Relaxed structures: Sr2AlNbO6

In Sr2AlNbO6, one Nb atom in 4 was replaced by Cd or In. All runs used one cell of 40 atoms, in which the atoms and the lattice relaxed.

Cd substituting for Nb in Sr2AlNbO6 (Fm-3m), 1 in 4, spin-polarized, relaxed in r2SCAN:
{"group": "C2/m", "cell": {"a": 11.116, "b": 11.058, "c": 7.823, "beta": 90.01}, "sites": [["Al", "2a", 0, 0, 0], ["Al", "2b", 0, 0.5, 0], ["Al", "4f", 0.25, 0.25, 0.5], ["Cd", "2c", 0, 0, 0.5], ["Nb", "2d", 0, 0.5, 0.5], ["Nb", "4e", 0.25, 0.25, 0], ["O", "4i", 0.0053, 0.5, 0.754], ["O", "4i", 0.0303, 0, 0.7686], ["O", "8j", 0.1231, 0.377, 0.0056], ["O", "8j", 0.1235, 0.1238, 0.0208], ["O", "8j", 0.1267, 0.3736, 0.4949], ["O", "8j", 0.1338, 0.1346, 0.4669], ["O", "8j", 0.2368, 0.2417, 0.747], ["Sr", "4i", 0.248, 0.5, 0.2532], ["Sr", "4i", 0.2493, 0, 0.2511], ["Sr", "8j", 0.001, 0.2449, 0.7483]]}

Cd substituting for Nb in Sr2AlNbO6 (Fm-3m), 1 in 4, spin-polarized, relaxed in PBEsol (doubtful):
{"group": "C2/m", "cell": {"a": 11.084, "b": 11.012, "c": 7.792, "beta": 90.08}, "sites": [["Al", "2c", 0, 0, 0.5], ["Al", "2d", 0, 0.5, 0.5], ["Al", "4e", 0.25, 0.25, 0], ["Cd", "2a", 0, 0, 0], ["Nb", "2b", 0, 0.5, 0], ["Nb", "4f", 0.25, 0.25, 0.5], ["O", "4i", 0.0076, 0.5, 0.7458], ["O", "4i", 0.0352, 0, 0.731], ["O", "8j", 0.1232, 0.3769, 0.4921], ["O", "8j", 0.1236, 0.124, 0.4763], ["O", "8j", 0.1268, 0.3737, 0.0075], ["O", "8j", 0.1326, 0.1339, 0.0395], ["O", "8j", 0.2344, 0.2414, 0.7536], ["Sr", "4i", 0.2458, 0.5, 0.2468], ["Sr", "4i", 0.2498, 0.5, 0.7522], ["Sr", "8j", 0.0013, 0.2452, 0.7523]]}

Cd substituting for Nb in Sr2AlNbO6 (Fm-3m), 1 in 4, spin-polarized, relaxed in r2SCAN+D3(BJ):
{"group": "C2/m", "cell": {"a": 11.079, "b": 11.02, "c": 7.798, "beta": 90.0}, "sites": [["Al", "2a", 0, 0, 0], ["Al", "2b", 0, 0.5, 0], ["Al", "4f", 0.25, 0.25, 0.5], ["Cd", "2c", 0, 0, 0.5], ["Nb", "2d", 0, 0.5, 0.5], ["Nb", "4e", 0.25, 0.25, 0], ["O", "4i", 0.0055, 0.5, 0.7542], ["O", "4i", 0.0298, 0, 0.7681], ["O", "8j", 0.1229, 0.3771, 0.0057], ["O", "8j", 0.1233, 0.1236, 0.0206], ["O", "8j", 0.1268, 0.3734, 0.4948], ["O", "8j", 0.1336, 0.1343, 0.4672], ["O", "8j", 0.2368, 0.2419, 0.7467], ["Sr", "4i", 0.2481, 0.5, 0.2532], ["Sr", "4i", 0.2493, 0, 0.251], ["Sr", "8j", 0.001, 0.245, 0.7483]]}

In substituting for Nb in Sr2AlNbO6 (Fm-3m), 1 in 4, spin-polarized, relaxed in r2SCAN:
40
Lattice="-0.0003 0.0001 7.8395 7.8387 0 -0.0003 0 7.8375 0.0001" pbc="T T T"
O 1.921 0.013 0.004
Nb 3.914 0.003 0.006
Al 7.833 0.003 0.006
O 7.823 1.929 0.006
O 3.923 1.982 0.005
O 1.974 3.912 0.009
Al 3.914 3.922 0.006
O 5.853 3.931 0.003
Nb 7.833 3.922 0.006
O 0.004 5.914 0.006
O 3.904 5.861 0.007
O 5.906 7.83 0.008
O 3.917 3.921 1.824
O 7.835 0.002 1.933
O 3.912 0.003 1.986
Sr 1.975 1.984 1.987
Sr 5.852 1.985 1.987
O 7.831 3.922 1.986
Sr 1.975 5.86 1.986
Sr 5.852 5.86 1.987
Al 3.913 0.003 3.926
O 5.853 0.031 3.924
Nb 7.833 0.003 3.925
O 3.883 1.821 3.926
O 0.023 1.983 3.926
In 3.913 3.922 3.926
O 6.015 3.891 3.927
Al 7.833 3.922 3.925
O 1.812 3.952 3.925
O 7.804 5.86 3.926
O 3.944 6.022 3.925
O 1.974 7.812 3.927
O 3.915 0.002 5.865
O 7.831 0.003 5.918
Sr 1.975 1.984 5.865
Sr 5.852 1.983 5.865
O 7.835 3.921 5.865
Sr 1.975 5.859 5.864
Sr 5.852 5.859 5.865
O 3.91 3.922 6.027

In substituting for Nb in Sr2AlNbO6 (Fm-3m), 1 in 4, spin-polarized, relaxed in r2SCAN+D3(BJ):
40
Lattice="-0.0002 0 7.8141 7.8136 -0.0001 -0.0002 -0.0001 7.8115 0" pbc="T T T"
O 1.913 0.015 0.006
Nb 3.901 0.003 0.006
Al 7.808 0.003 0.006
O 7.796 1.921 0.006
O 3.912 1.978 0.006
O 1.97 3.897 0.006
Al 3.901 3.908 0.006
O 5.832 3.92 0.006
Nb 7.808 3.908 0.006
O 3.89 5.839 0.006
O 0.006 5.896 0.006
O 5.889 7.802 0.005
O 3.902 3.909 1.819
O 7.807 0.002 1.925
O 3.902 0.003 1.982
Sr 1.969 1.978 1.98
Sr 5.833 1.978 1.981
O 7.808 3.908 1.981
Sr 1.969 5.84 1.979
Sr 5.833 5.839 1.979
Al 3.901 0.003 3.913
O 5.832 0.031 3.914
Nb 7.808 0.003 3.913
O 3.871 1.815 3.912
O 0.023 1.978 3.913
O 1.807 3.939 3.914
In 3.901 3.908 3.913
O 5.995 3.878 3.912
Al 7.808 3.908 3.913
O 7.779 5.839 3.913
O 3.931 6.002 3.914
O 1.97 7.786 3.912
O 3.9 0.003 5.844
Sr 1.969 1.978 5.846
Sr 5.833 1.977 5.846
O 7.807 3.908 5.844
Sr 1.969 5.839 5.845
Sr 5.833 5.839 5.845
O 7.808 0.003 5.901
O 3.9 3.908 6.007
